Relaxed structures: amorphous Al62Ti26Sr12 oxide

A learned potential made each cell by melting and quenching, and DFT then relaxed it at 0 K.

A cell of the glass, with its volume free (Al24O61Sr5Ti10), relaxed in r2SCAN+rVV10:
100
Lattice="10.4163 0 0 0 10.4163 0 0 0 10.4163" pbc="T T T"
O 2.361 8.548 0.047
O 5.034 7.481 0.106
Al 3.661 6.404 0.342
O 9.868 8.851 0.287
O 4.457 4.651 0.429
O 9.094 6.377 0.421
Al 0.862 7.64 0.41
Al 2.964 10.183 0.438
Sr 6.735 5.278 0.516
O 1.883 5.843 0.526
O 7.314 9.26 0.574
Al 8.138 0.349 0.764
Al 9.816 4.814 0.77
O 8.525 3.656 1.063
Al 8.469 7.957 1.113
O 6.827 1.492 1.166
O 4.597 10.086 1.198
O 1.886 0.835 1.325
Al 5.785 8.589 1.276
O 4.135 2.366 1.824
O 6.95 7.172 1.773
O 9.187 1.046 1.958
Al 5.329 1.117 1.999
O 0.881 7.292 2.179
O 0.238 4.717 2.291
O 3.628 6.134 2.272
Ti 7.796 2.727 2.388
Ti 4.241 4.205 2.448
Al 1.799 5.709 2.425
Al 2.521 1.852 2.605
O 6.325 3.937 2.695
O 2.452 3.772 2.781
O 8.798 8.382 2.828
O 6.02 9.074 3.032
Al 10.141 0.593 3.349
Al 10.373 8.03 3.441
Al 7.181 7.668 3.509
O 0.9 1.934 3.589
Al 0.155 3.566 3.599
O 0.776 9.582 3.62
O 5.831 1.301 3.743
O 3.35 0.643 3.763
O 8.865 3.06 3.794
O 7.966 5.881 3.996
O 5.697 6.727 4.067
Al 4.975 9.949 4.144
O 4.451 4.633 4.263
O 2.072 6.141 4.282
O 3.63 8.645 4.397
Ti 6.387 4.943 4.506
Ti 3.921 6.742 4.472
Al 2.295 9.828 4.499
O 8.936 0.394 4.628
O 10.124 7.109 4.898
O 0.507 4.235 5.155
O 7.705 8.165 5.325
Al 5.899 1.635 5.608
Al 8.501 6.566 5.596
O 5.933 10.109 5.622
O 6.385 3.414 5.742
Ti 0.954 5.999 5.821
Ti 7.917 9.984 5.803
O 1.779 0.071 5.979
Sr 2.277 2.629 6.035
O 6.98 5.704 6.237
O 4.233 6.562 6.24
Sr 9.062 3.122 6.367
O 4.402 1.576 6.636
O 7.37 1.269 6.738
O 1.668 7.537 6.727
O 9.552 5.825 6.917
Al 0.446 0.183 7.029
O 9.237 9.85 7.109
O 1.936 4.982 7.213
O 0.368 1.877 7.358
Al 6.558 4.472 7.461
Al 3.579 5.569 7.474
O 3.714 9.09 7.867
O 4.862 4.497 8.038
Sr 5.915 7.84 8.035
Ti 4.357 0.465 8.129
O 7.501 3.21 8.303
Ti 2.143 8.258 8.295
O 0.796 9.679 8.529
O 6.057 10.248 8.495
Ti 7.055 1.475 8.608
O 8.466 7.964 8.608
O 7.382 5.664 8.683
Ti 9.11 6.29 8.718
O 3.174 6.475 8.918
Al 9.452 9.4 8.966
O 0.641 6.957 9.099
O 5.303 2.091 9.199
Al 1.571 5.208 9.185
O 2.524 3.636 9.285
O 3.05 0.732 9.358
O 8.649 0.635 9.489
Al 4.238 3.486 9.471
O 10.35 4.479 9.541
Sr 0.809 1.963 9.741

A cell of the glass, with its volume free (Al24O60Sr4Ti10), relaxed in r2SCAN+rVV10:
98
Lattice="10.502 0 0 0 10.502 0 0 0 10.502" pbc="T T T"
O 0.91 9.363 0.033
O 10.146 6.889 0.15
Al 10.092 0.097 0.21
Al 8.678 7.864 0.198
Ti 2.266 4.948 0.457
Al 6.204 5.813 0.456
O 2.393 6.867 0.851
Al 9.538 5.29 1.035
O 7.211 7.306 0.968
O 4.061 9.296 1.109
O 8.968 9.334 1.094
O 4.466 1.56 1.201
Ti 5.435 10.473 1.221
O 0.757 4.71 1.303
O 7.179 1.161 1.536
Al 7.498 2.918 1.472
O 9.162 3.51 1.601
O 3.426 4.263 1.703
O 6.354 4.362 1.681
Al 3.632 7.717 1.739
O 9.994 0.908 1.805
O 5.056 6.743 1.927
Sr 2.081 0.044 2.134
Al 10.48 2.536 2.277
Al 8.25 10.431 2.314
O 1.699 2.398 2.363
Al 6.419 7.769 2.439
O 9.335 6.168 2.482
O 6.459 9.513 2.459
O 2.792 8.167 3.23
Al 2.836 3.386 3.258
Ti 5.828 4.046 3.444
Sr 1.155 6.435 3.385
O 7.342 3.018 3.52
O 4.513 2.791 3.672
O 3.931 0.041 3.832
O 7.103 7.275 3.94
Al 8.751 6.738 3.967
O 8.477 10.298 4.039
O 10.193 2.697 4.079
O 2.73 4.803 4.39
O 10.021 7.819 4.448
Al 8.715 3.522 4.501
Al 3.575 9.004 4.563
Al 3.966 1.48 4.762
O 5.814 5.14 4.826
O 8.766 5.236 4.849
O 0.693 10.484 4.79
O 2.396 2.262 4.89
Al 9.754 9.477 4.915
O 4.993 8.179 5.114
Al 0.755 1.688 5.155
Al 6.019 6.817 5.429
Sr 6.691 10.128 5.828
O 4.914 1.351 6.179
O 8.341 3.315 6.177
Ti 3.059 4.939 6.197
O 2.891 9.183 6.18
O 2.151 6.554 6.462
O 7.437 6.901 6.511
Al 8.09 5.143 6.555
O 9.148 9.228 6.573
O 0.087 1.718 6.829
O 4.66 6.29 6.9
O 1.531 4.224 7.075
Al 8.983 2.21 7.349
Ti 3.844 8.071 7.283
O 4.253 3.937 7.351
O 9.491 5.888 7.383
Al 4.23 2.154 7.546
Al 8.93 7.705 7.486
O 7.484 1.279 7.632
Ti 0.833 5.914 7.63
Sr 1.091 9.987 7.566
O 5.426 8.914 7.712
O 2.546 1.628 7.767
O 7.004 4.659 7.941
O 0.258 7.772 8.214
Al 5.332 5.253 8.283
Ti 1.211 2.528 8.569
O 9.552 3.306 8.637
O 2.808 8.174 8.755
O 8.073 8.117 9.018
O 4.978 1.886 9.114
Al 6.3 8.363 9.129
Al 8.071 4.058 9.225
O 1.576 5.716 9.265
Ti 7.19 1.028 9.402
O 5.673 6.745 9.422
O 8.818 0.432 9.565
O 0.687 1.296 9.698
O 2.548 3.315 9.857
Ti 1.241 7.697 9.893
O 5.056 4.557 9.985
O 7.291 2.766 10.148
O 6.217 9.946 10.069
O 8.089 5.273 10.438
Ti 4.284 2.908 10.456

A cell of the glass, with its volume free (Al24O61Sr5Ti10), relaxed in r2SCAN+rVV10:
100
Lattice="10.6438 0 0 0 10.6438 0 0 0 10.6438" pbc="T T T"
O 0.643 3.574 0.415
O 3.697 2.881 0.507
Ti 7.873 3.846 0.514
O 7.511 6.799 0.634
Sr 0.497 1.002 0.678
Ti 4.202 7.374 0.756
O 2.484 7.971 0.907
O 9.211 8.546 0.98
O 8.59 2.038 1.089
O 9.107 4.998 1.335
O 4.19 5.661 1.303
Ti 7.179 8.701 1.282
O 7.318 10.482 1.457
O 6.547 3.656 1.559
Al 9.179 6.806 1.595
Al 3.459 4.117 1.708
O 0.31 6.479 1.834
Al 0.202 4.557 1.889
O 5.448 8.148 1.855
Sr 5.609 1.428 2.254
O 1.908 4.31 2.557
Al 1.512 7.685 2.56
O 10.241 0.474 2.844
Al 9.077 1.759 2.802
O 1.814 9.473 2.849
Sr 6.222 5.695 2.878
O 9.981 3.28 3.001
O 8.069 7.434 2.951
O 4.407 3.495 3.124
O 2.714 6.713 3.476
Al 0.076 9.815 3.949
O 3.675 0.871 3.995
O 7.783 1.587 3.964
O 0.255 8.013 4.029
Al 1.913 5.071 4.205
Al 2.721 10.027 4.256
O 0.117 5.319 4.355
Ti 3.832 2.597 4.536
Al 9.487 4.093 4.495
O 7.738 4.449 4.594
Al 8.192 8.033 4.602
O 8.864 9.651 4.622
O 5.01 5.939 4.899
Al 3.566 7.022 5.105
O 3.904 8.899 5.071
O 2.437 3.515 5.195
O 1.265 10.398 5.177
Al 8.036 0.45 5.265
Al 0.283 6.822 5.338
O 6.58 8.03 5.428
Al 6.659 3.755 5.745
O 2.085 6.136 5.693
O 9.015 6.898 5.661
O 5.226 2.64 5.767
O 9.995 3.143 5.838
O 6.334 0.201 5.922
Al 5.45 9.3 5.988
Al 5.938 6.539 6.387
O 9.097 0.717 6.672
Sr 0.938 1.512 6.652
O 6.116 4.87 7.021
O 4.244 6.926 6.952
O 7.439 2.802 7.075
O 0.277 7.214 7.052
Al 5.758 1.461 7.318
Al 9.177 3.288 7.34
Sr 3.561 4.547 7.308
Ti 9.079 6.816 7.538
O 9.035 5.015 7.74
O 5.308 9 7.714
O 7.156 6.976 7.843
Al 8.526 10.49 8.031
O 4.367 0.603 8.14
O 8.967 8.817 8.1
Al 4.098 7.907 8.416
O 6.914 0.424 8.456
O 10.34 2.717 8.523
O 5.164 2.866 8.481
Al 6.642 3.799 8.477
Al 1.081 6.911 8.551
O 2.389 2.639 8.658
O 1.647 5.28 8.748
O 2.364 8.068 8.749
Al 5.488 10.068 9.186
Ti 1.028 3.668 9.318
O 10.153 7.041 9.422
O 7.631 2.67 9.616
O 4.857 6.7 9.6
Ti 6.691 6.817 9.62
O 9.078 0.128 9.737
Ti 3.825 1.745 9.689
O 7.009 4.971 9.73
Ti 9.745 8.819 9.896
O 4.225 9.012 9.998
O 6.782 8.841 10.068
O 0.698 9.514 10.104
Al 2.455 9.275 10.197
O 2.716 0.423 10.358
Ti 7.534 0.983 10.425
O 5.585 0.83 10.482

A cell of the glass, with its volume free (Al24O61Sr5Ti10), relaxed in r2SCAN+rVV10:
100
Lattice="10.4322 0 0 0 10.4322 0 0 0 10.4322" pbc="T T T"
Al 7.274 0.153 0.068
O 1.048 7.52 0.095
Al 9.216 4.448 0.249
O 8.372 9.253 0.185
O 5.669 9.979 0.376
O 3.253 0.987 0.55
O 3.237 3.587 0.501
Al 4.521 4.826 0.748
Al 1.405 0.942 0.868
O 3.534 6.387 0.899
O 7.538 1.627 1.014
Al 9.793 9.537 1.147
O 5.525 3.294 1.246
O 1.177 4.922 1.28
O 9.155 5.913 1.256
Sr 6.651 7.735 1.437
O 9.773 3.294 1.535
Al 0.498 6.591 1.594
Ti 3.828 9.865 1.643
Al 3.791 2.326 1.865
O 9.959 0.671 1.987
O 10.077 8.153 2.244
O 1.951 10.064 2.214
O 1.894 2.116 2.339
Al 8.597 2.231 2.332
O 5.265 5.57 2.271
O 4.561 0.787 2.553
Al 0.913 3.651 2.64
O 4.502 8.471 2.727
O 7.683 3.932 2.773
Ti 3.724 6.843 2.756
Al 8.646 5.374 2.901
O 1.85 6.988 2.867
Al 5.924 4.007 2.963
O 7.762 9.279 3.01
O 4.306 3.187 3.373
Ti 0.895 0.674 3.501
O 7.75 6.742 3.571
O 10.204 5.571 3.679
Ti 9.007 8.129 3.781
O 8.014 1.704 3.949
O 0.035 2.467 3.923
O 2.069 4.394 3.914
Al 7.856 0.04 4.296
Al 1.403 5.986 4.278
O 3.888 6.248 4.45
Al 3.833 4.432 4.556
O 9.556 9.918 4.603
O 5.807 4.44 4.77
Sr 4.626 0.542 4.875
O 1.535 0.152 4.987
Ti 9.402 2.399 5.494
O 6.749 9.855 5.483
O 9.239 7.756 5.635
Sr 6.223 7.018 5.693
O 1.502 6.624 5.883
O 8.321 3.741 5.991
Al 6.533 3.564 6.116
O 3.337 9.07 6.082
O 3.386 4.202 6.226
O 2.976 1.515 6.296
O 6.138 1.882 6.364
O 8.847 0.952 6.529
O 0.451 2.972 6.599
Ti 9.418 9.354 6.568
Al 2.216 2.995 6.725
Al 2.783 7.493 6.69
Ti 2.335 10.348 6.911
Sr 9.989 5.585 7.088
Ti 6.77 0.403 7.292
O 4.186 6.589 7.253
O 5.891 4.426 7.498
O 7.696 6.292 7.535
O 0.499 10.016 7.526
O 7.937 9.218 7.683
O 5.393 9.948 7.94
Ti 4.035 4.918 7.964
O 2.154 8.17 8.23
O 9.84 7.814 8.349
O 2.72 3.366 8.383
O 2.947 0.483 8.588
Al 8.108 7.696 8.633
Sr 9.814 1.875 8.728
Al 6.776 5.368 8.85
O 7.425 1.142 9.01
Al 0.675 8.813 9.012
O 2.507 5.597 9.095
O 10.35 4.406 9.342
Al 4.513 10.365 9.426
O 4.993 1.881 9.459
Al 3.179 2.112 9.544
O 5.117 5.15 9.579
O 7.635 3.996 9.826
O 7.134 6.864 9.806
Ti 2.734 7.286 9.913
O 1.309 2.264 10.095
Al 1.609 4.175 10.063
Al 6.463 2.602 10.258
O 3.579 8.928 10.32
O 0.509 10.078 10.285

A cell of the glass, with its volume free (Al24O60Sr4Ti10), relaxed in r2SCAN+rVV10:
98
Lattice="10.4313 0 0 0 10.4313 0 0 0 10.4313" pbc="T T T"
Ti 8.796 8.39 0.02
Ti 6.295 2.27 0.072
Al 0.377 5.658 0.08
O 6.821 6.623 0.112
O 1.897 1.466 0.202
O 6.5 4.135 0.207
O 9.715 2.338 0.33
Al 7.908 5.211 0.33
O 3.739 4.277 0.532
Ti 0.793 2.951 0.802
Ti 5.083 5.531 0.782
O 9.742 6.992 0.804
O 3.911 7.121 0.945
Al 1.003 9.227 0.87
O 0.442 4.718 1.631
O 3.553 0.052 1.728
O 6.339 1.897 1.916
Sr 5.767 8.688 1.902
O 8.533 8.858 1.9
O 8.254 4.988 2.013
O 1.224 7.875 2.002
O 0.737 0.005 2.124
Sr 8.827 0.972 2.067
O 5.741 5.774 2.412
Al 2.827 7.225 2.371
Ti 2.221 0.957 2.622
O 1.041 2.504 2.638
Al 9.913 7.858 2.631
O 3.44 2.546 2.811
O 2.733 5.559 2.885
Al 9.767 4.799 3.057
Al 5.155 2.256 3.163
O 3.769 8.303 3.321
Al 7.077 4.805 3.366
Ti 2.277 3.98 3.458
O 9.606 6.456 3.678
O 5.745 3.725 3.921
O 8.593 3.722 3.956
O 5.063 0.851 4.199
O 10.369 8.739 4.198
O 0.587 4.289 4.413
O 2.055 0.506 4.515
O 6.291 8.54 4.553
O 9.554 1.081 4.804
Al 4.569 8.238 4.812
O 6.764 5.809 4.871
O 3.275 4.093 5
Al 5.044 5.036 5.009
Al 0.419 10.221 5.015
Al 10.136 7.178 5.219
Al 3.692 0.616 5.266
Ti 9.424 2.861 5.413
O 4.212 6.617 5.465
O 1.348 6.661 5.62
Al 7.042 7.367 5.644
Sr 7.021 0.415 5.652
O 8.681 7.945 6.011
O 3.995 9.453 5.954
Al 0.883 4.834 6.167
O 7.934 2.923 6.445
O 3.937 1.854 6.452
O 0.397 3.1 6.626
O 5.205 4.303 6.606
O 9.769 5.621 6.565
Al 2.806 6.684 6.567
Al 3.575 3.585 6.715
O 0.37 9.738 6.714
O 2.432 5.017 7.213
O 6.173 7.772 7.166
Al 6.711 3.877 7.404
Al 9.371 8.936 7.354
O 8.424 10.363 7.687
O 5.656 0.101 7.78
O 3.043 7.854 7.813
Al 4.176 9.311 7.75
O 7.256 5.467 8.006
Al 8.946 5.934 8.071
Al 4.581 1.604 8.201
O 3.212 0.287 8.398
Sr 0.319 1.282 8.434
O 6.138 2.594 8.463
O 3.501 3.118 8.467
O 9.271 7.626 8.564
Al 7.098 10.417 8.812
Ti 6.02 7.242 8.884
O 4.507 6.027 9.191
Ti 2.93 4.619 9.374
O 4.744 8.583 9.374
O 9.292 5.13 9.629
O 7.17 8.856 9.642
O 1.211 3.992 9.723
Al 3.207 7.536 9.657
O 1.867 6.329 9.814
O 4.772 1.323 10.089
O 7.531 1.008 10.174
O 2.34 9.056 10.232
O 10.079 9.632 10.21
Ti 3.223 0.317 10.314

A cell of the glass, with its volume free (Al24O61Sr5Ti10), relaxed in r2SCAN+rVV10:
100
Lattice="10.5599 0 0 0 10.5599 0 0 0 10.5599" pbc="T T T"
Al 10.501 4.065 0.032
O 4.814 9.63 0.004
Al 4.998 3.111 0.15
O 6.006 1.413 0.311
O 9.238 6.212 0.28
O 1.945 10.491 0.261
Ti 0.529 6.738 0.804
O 6.987 7.834 0.959
O 2.75 6.974 1.058
Al 0.394 9.763 1.065
O 8.306 1.967 1.332
O 9.089 9.794 1.342
O 2.186 2.571 1.424
Al 3.617 5.461 1.515
Al 8.004 6.433 1.506
O 10.192 3.794 1.723
Ti 4.842 10.446 1.741
O 4.841 3.511 1.86
O 0.312 0.819 1.979
O 7.514 4.822 2.019
Al 9.152 0.743 2.412
Al 0.653 2.513 2.414
Al 8.555 3.394 2.449
Al 2.639 8.092 2.382
O 1.133 8.885 2.379
Al 7.83 9.067 2.377
O 6.416 10.142 2.484
O 0.404 6.319 2.565
O 3.938 9.174 2.635
O 3.993 1.225 2.747
O 4.935 5.988 2.705
O 2.605 4.717 2.789
Al 3.299 2.963 2.918
O 8.233 7.416 2.988
Ti 5.871 4.334 3.218
O 9.607 2.273 3.482
O 7.177 2.996 3.673
Al 1.59 5.832 3.74
O 8.554 10.254 3.776
Sr 2.008 0.019 3.916
O 2.769 7.229 3.943
O 1.595 2.628 3.966
O 4.481 3.466 4.255
Al 4.503 6.795 4.271
Sr 5.756 1.122 4.516
Al 7.53 6.898 4.501
O 6.803 5.236 4.708
O 5.961 7.672 4.691
Ti 0.071 2.562 5.246
O 9.393 4.266 5.216
O 0.158 0.741 5.333
Al 9.04 0.219 5.38
O 1.035 5.836 5.432
Ti 7.659 3.545 5.535
O 4.01 5.682 5.591
O 3.428 0.28 5.756
O 8.261 1.818 5.778
O 8.675 6.949 5.805
Al 4.252 3.948 6.063
Al 9.929 5.745 6.078
O 5.923 3.081 6.219
O 6.134 10.187 6.339
Ti 2.389 6.982 6.545
Al 4.487 9.755 6.621
O 3.942 8.118 6.66
O 3.127 2.83 6.751
O 8.743 10.019 6.895
O 0.077 2.857 6.999
Sr 6.014 6.705 6.963
O 1.24 8.204 7.003
Al 2.919 1.204 7.226
O 7.61 4.438 7.468
Al 7.287 0.15 7.57
O 4.852 4.607 7.846
O 9.877 5.809 7.889
Al 6.18 3.409 7.99
O 4.087 0.042 8.153
O 2.585 6.229 8.164
Sr 9.699 8.351 8.233
O 1.53 0.889 8.304
O 6.487 1.604 8.362
Al 0.013 1.828 8.403
Ti 8.476 5.382 8.881
O 7.492 6.998 8.942
O 8.981 1.24 9.045
Al 3.947 5.567 9.006
O 6.716 9.713 8.967
O 4.863 7.117 9.3
Sr 2.712 8.675 9.277
Al 5.264 0.515 9.444
O 3.899 1.963 9.825
O 6.436 3.651 9.781
O 8.913 3.795 9.829
O 0.651 2.638 9.856
Ti 6.209 8.185 9.913
Ti 7.753 2.151 10.109
Ti 2.162 1.622 10.352
O 1.08 5.351 10.408
O 0.429 8.389 10.393
O 3.989 4.704 10.51
